Relaxed structures from a DFT study of SiBr3CH3 adsorbed on Si-terminated TiSi(210) (axes b < c < a)

They can include metastable forms and reference structures, such as a clean host or a free molecule. Learned potentials proposed many of the starting structures, and made any amorphous part.

A slab (Br3CH3Si33Ti32), relaxed in rev-vdW-DF2 with the first 36 atoms held:
72
Lattice="10.9641 0 0 -4.5495 8.8918 0 0 0 27.5" pbc="T T F"
Si -0.157 1.901 6
Si 4.657 3.206 6
Si -2.432 6.347 6
Si 2.382 7.652 6
Ti 2.087 3.151 6.142
Ti 6.984 4.295 6.142
Ti -0.188 7.597 6.142
Ti 4.709 8.741 6.142
Ti 1.447 0.019 6.636
Ti 6.344 1.162 6.636
Ti -0.828 4.465 6.636
Ti 4.069 5.608 6.636
Si 3.774 1.107 6.778
Si 8.588 2.413 6.778
Si 1.499 5.553 6.778
Si 6.313 6.859 6.778
Si 8.401 0.67 8.426
Si 2.251 1.975 8.426
Si 6.126 5.116 8.426
Si -0.024 6.421 8.426
Ti -0.319 1.92 8.568
Ti 4.578 3.064 8.568
Ti -2.594 6.366 8.568
Ti 2.303 7.51 8.568
Ti 7.73 3.234 9.062
Ti 1.663 4.377 9.062
Ti 5.455 7.68 9.062
Ti -0.612 8.823 9.062
Si 6.182 1.181 9.204
Si -0.907 4.322 9.204
Si 3.907 5.627 9.204
Si -3.182 8.768 9.204
Si -0.155 0.744 10.852
Si 3.72 3.885 10.852
Si -2.43 5.19 10.852
Si 1.445 8.331 10.852
Ti 8.23 0.704 11.036
Ti 2.171 1.825 11.035
Ti 5.956 5.138 11.046
Ti -0.103 6.271 11.034
Ti 5.323 2.006 11.514
Ti -0.749 3.141 11.509
Ti 3.044 6.446 11.493
Ti -3.022 7.587 11.505
Si 1.518 4.349 11.619
Si 5.352 7.575 11.642
Si -0.756 8.796 11.617
Si 7.623 3.137 11.668
Ti -0.213 0.642 13.337
Ti 1.303 8.371 13.343
Ti 3.587 3.933 13.351
Ti -2.49 5.094 13.36
Si 1.309 2.734 13.521
Si -0.965 7.181 13.52
Si 3.889 8.371 13.456
Si 6.176 3.947 13.556
Ti 2.939 0.836 13.755
Ti 0.654 5.278 13.756
Ti 7.875 1.894 13.876
Ti 5.582 6.394 13.857
Si 2.927 6.3 14.143
Si 5.217 1.858 14.184
Si -0.93 3.206 14.179
Si -3.196 7.654 14.168
H 0.386 1.022 16.213
Br 7.718 0.983 16.645
Br 5.233 6.766 16.863
C 0.131 0.992 17.285
Si 9.556 0.014 17.578
H -0.017 2.022 17.644
H 0.962 0.522 17.832
Br 4.551 8.746 19.747

A slab (Br3CH3Si33Ti32), relaxed in rev-vdW-DF2 with the first 36 atoms held:
72
Lattice="10.9641 0 0 -4.5495 8.8918 0 0 0 27.5" pbc="T T F"
Si -0.157 1.901 6
Si 4.657 3.206 6
Si -2.432 6.347 6
Si 2.382 7.652 6
Ti 2.087 3.151 6.142
Ti 6.984 4.295 6.142
Ti -0.188 7.597 6.142
Ti 4.709 8.741 6.142
Ti 1.447 0.019 6.636
Ti 6.344 1.162 6.636
Ti -0.828 4.465 6.636
Ti 4.069 5.608 6.636
Si 3.774 1.107 6.778
Si 8.588 2.413 6.778
Si 1.499 5.553 6.778
Si 6.313 6.859 6.778
Si 8.401 0.67 8.426
Si 2.251 1.975 8.426
Si 6.126 5.116 8.426
Si -0.024 6.421 8.426
Ti -0.319 1.92 8.568
Ti 4.578 3.064 8.568
Ti -2.594 6.366 8.568
Ti 2.303 7.51 8.568
Ti 7.73 3.234 9.062
Ti 1.663 4.377 9.062
Ti 5.455 7.68 9.062
Ti -0.612 8.823 9.062
Si 6.182 1.181 9.204
Si -0.907 4.322 9.204
Si 3.907 5.627 9.204
Si -3.182 8.768 9.204
Si -0.155 0.744 10.852
Si 3.72 3.885 10.852
Si -2.43 5.19 10.852
Si 1.445 8.331 10.852
Ti 8.23 0.697 11.044
Ti 2.174 1.821 11.036
Ti 5.954 5.145 11.033
Ti -0.102 6.266 11.037
Ti 5.317 2.001 11.511
Ti -0.751 3.139 11.505
Ti 3.047 6.445 11.504
Ti -3.023 7.586 11.498
Si 7.618 3.143 11.63
Si 1.518 4.343 11.621
Si -0.755 8.79 11.619
Si 5.348 7.577 11.654
Ti -0.219 0.64 13.348
Ti 3.582 3.916 13.348
Ti -2.486 5.076 13.372
Ti 1.312 8.373 13.352
Si 1.31 2.723 13.523
Si 6.17 3.928 13.506
Si -0.963 7.175 13.519
Si 3.897 8.368 13.524
Ti 2.944 0.831 13.757
Ti 7.861 1.905 13.769
Ti 0.652 5.265 13.761
Ti 5.588 6.36 13.872
Si -3.204 7.657 14.141
Si 5.235 1.848 14.191
Si -0.93 3.164 14.173
Si 2.923 6.288 14.156
Br 5.235 6.064 16.623
Br -2.25 5.043 16.942
H -3.163 8.486 16.952
Si 7.138 6.313 17.875
C -3.34 8.099 17.967
H -4.147 8.677 18.441
H -2.421 8.2 18.562
Br 6.637 5.521 19.893

A slab (Br3CH3Si33Ti32), relaxed in rev-vdW-DF2 with the first 36 atoms held:
72
Lattice="10.9641 0 0 -4.5495 8.8918 0 0 0 27.5" pbc="T T F"
Si -0.157 1.901 6
Si 4.657 3.206 6
Si -2.432 6.347 6
Si 2.382 7.652 6
Ti 2.087 3.151 6.142
Ti 6.984 4.295 6.142
Ti -0.188 7.597 6.142
Ti 4.709 8.741 6.142
Ti 1.447 0.019 6.636
Ti 6.344 1.162 6.636
Ti -0.828 4.465 6.636
Ti 4.069 5.608 6.636
Si 3.774 1.107 6.778
Si 8.588 2.413 6.778
Si 1.499 5.553 6.778
Si 6.313 6.859 6.778
Si 8.401 0.67 8.426
Si 2.251 1.975 8.426
Si 6.126 5.116 8.426
Si -0.024 6.421 8.426
Ti -0.319 1.92 8.568
Ti 4.578 3.064 8.568
Ti -2.594 6.366 8.568
Ti 2.303 7.51 8.568
Ti 7.73 3.234 9.062
Ti 1.663 4.377 9.062
Ti 5.455 7.68 9.062
Ti -0.612 8.823 9.062
Si 6.182 1.181 9.204
Si -0.907 4.322 9.204
Si 3.907 5.627 9.204
Si -3.182 8.768 9.204
Si -0.155 0.744 10.852
Si 3.72 3.885 10.852
Si -2.43 5.19 10.852
Si 1.445 8.331 10.852
Ti 8.23 0.697 11.044
Ti 2.173 1.822 11.038
Ti 5.952 5.146 11.034
Ti -0.102 6.267 11.036
Ti 5.317 2.001 11.507
Ti -0.752 3.142 11.512
Ti 3.048 6.448 11.498
Ti -3.024 7.585 11.505
Si 7.617 3.142 11.627
Si 1.52 4.344 11.623
Si -0.756 8.791 11.62
Si 5.349 7.579 11.656
Ti 1.313 8.368 13.347
Ti -0.219 0.642 13.353
Ti 3.579 3.913 13.367
Ti -2.488 5.08 13.35
Si 1.302 2.725 13.525
Si 6.169 3.926 13.505
Si -0.966 7.176 13.522
Si 3.9 8.374 13.527
Ti 2.941 0.831 13.758
Ti 7.864 1.911 13.769
Ti 0.651 5.271 13.755
Ti 5.588 6.358 13.874
Si 2.931 6.294 14.136
Si 5.241 1.837 14.178
Si -0.939 3.187 14.194
Si -3.199 7.658 14.164
Br 5.914 6.154 16.651
H 2.524 7.214 16.844
Br 3.202 3.719 17.05
Si 4.063 5.597 17.874
C 2.849 6.997 17.873
H 3.32 7.892 18.304
H 1.972 6.72 18.477
Br 4.823 5.211 19.928

A slab (Br3CH3Si33Ti32), relaxed in rev-vdW-DF2 with the first 36 atoms held:
72
Lattice="10.9641 0 0 -4.5495 8.8918 0 0 0 27.5" pbc="T T F"
Si -0.157 1.901 6
Si 4.657 3.206 6
Si -2.432 6.347 6
Si 2.382 7.652 6
Ti 2.087 3.151 6.142
Ti 6.984 4.295 6.142
Ti -0.188 7.597 6.142
Ti 4.709 8.741 6.142
Ti 1.447 0.019 6.636
Ti 6.344 1.162 6.636
Ti -0.828 4.465 6.636
Ti 4.069 5.608 6.636
Si 3.774 1.107 6.778
Si 8.588 2.413 6.778
Si 1.499 5.553 6.778
Si 6.313 6.859 6.778
Si 8.401 0.67 8.426
Si 2.251 1.975 8.426
Si 6.126 5.116 8.426
Si -0.024 6.421 8.426
Ti -0.319 1.92 8.568
Ti 4.578 3.064 8.568
Ti -2.594 6.366 8.568
Ti 2.303 7.51 8.568
Ti 7.73 3.234 9.062
Ti 1.663 4.377 9.062
Ti 5.455 7.68 9.062
Ti -0.612 8.823 9.062
Si 6.182 1.181 9.204
Si -0.907 4.322 9.204
Si 3.907 5.627 9.204
Si -3.182 8.768 9.204
Si -0.155 0.744 10.852
Si 3.72 3.885 10.852
Si -2.43 5.19 10.852
Si 1.445 8.331 10.852
Ti 8.23 0.697 11.044
Ti 2.174 1.821 11.036
Ti 5.954 5.145 11.034
Ti -0.102 6.266 11.036
Ti 5.317 2.001 11.511
Ti -0.751 3.139 11.505
Ti 3.047 6.445 11.504
Ti -3.023 7.586 11.498
Si 7.618 3.143 11.63
Si 1.518 4.343 11.621
Si -0.755 8.79 11.619
Si 5.348 7.577 11.654
Ti -0.219 0.64 13.348
Ti 3.582 3.915 13.348
Ti -2.486 5.077 13.372
Ti 1.311 8.373 13.352
Si 1.31 2.723 13.524
Si 6.17 3.928 13.506
Si -0.964 7.175 13.518
Si 3.897 8.369 13.523
Ti 2.944 0.831 13.756
Ti 7.862 1.905 13.769
Ti 0.651 5.265 13.761
Ti 5.587 6.36 13.872
Si -3.204 7.658 14.142
Si 5.235 1.848 14.191
Si -0.931 3.165 14.174
Si 2.922 6.288 14.155
Br 5.226 6.062 16.622
Br -2.253 5.067 16.957
H -3.199 8.504 16.951
Si 7.122 6.327 17.88
C -3.374 8.118 17.967
H -4.186 8.69 18.438
H -2.456 8.23 18.562
Br 6.617 5.54 19.898
